Relaxed crystal structures

NdFe4P12 (Im-3), relaxed in r2SCAN:
{"group": "Im-3", "cell": {"a": 7.788}, "sites": [["Nd", "2a", 0, 0, 0], ["Fe", "8c", 0.25, 0.25, 0.25], ["P", "24g", 0, 0.1508, 0.3533]]}

ScFe4P12 (Im-3), relaxed in r2SCAN:
{"group": "Im-3", "cell": {"a": 7.722}, "sites": [["Sc", "2a", 0, 0, 0], ["Fe", "8c", 0.25, 0.25, 0.25], ["P", "24g", 0, 0.1486, 0.3506]]}

YFe4B12 (Immm), relaxed in r2SCAN:
{"group": "Immm", "cell": {"a": 6.4, "b": 7.192, "c": 8}, "sites": [["Y", "2a", 0, 0, 0], ["Fe", "8k", 0.25, 0.25, 0.25], ["B", "8l", 0, 0.1373, 0.3709], ["B", "8m", 0.2343, 0, 0.378], ["B", "8n", 0.2779, 0.2966, 0]]}

YFe4B12 (Immm), no spin, relaxed in r2SCAN:
{"group": "Immm", "cell": {"a": 6.054, "b": 7.291, "c": 7.838}, "sites": [["Y", "2a", 0, 0, 0], ["Fe", "8k", 0.25, 0.25, 0.25], ["B", "8l", 0, 0.1316, 0.3711], ["B", "8m", 0.251, 0, 0.3676], ["B", "8n", 0.2627, 0.303, 0]]}

TiFe4P12 (Im-3), relaxed in r2SCAN:
{"group": "Im-3", "cell": {"a": 7.71}, "sites": [["Ti", "2a", 0, 0, 0], ["Fe", "8c", 0.25, 0.25, 0.25], ["P", "24g", 0, 0.1469, 0.3476]]}

LaFe4Si12 (Im-3), relaxed in r2SCAN:
{"group": "Im-3", "cell": {"a": 8.304}, "sites": [["La", "2a", 0, 0, 0], ["Fe", "8c", 0.25, 0.25, 0.25], ["Si", "24g", 0, 0.2474, 0.3462]]}

LaNi4Si12 (Im-3), no spin, relaxed in r2SCAN:
{"group": "Im-3", "cell": {"a": 8.066}, "sites": [["La", "2a", 0, 0, 0], ["Ni", "8c", 0.25, 0.25, 0.25], ["Si", "24g", 0, 0.1649, 0.3535]]}
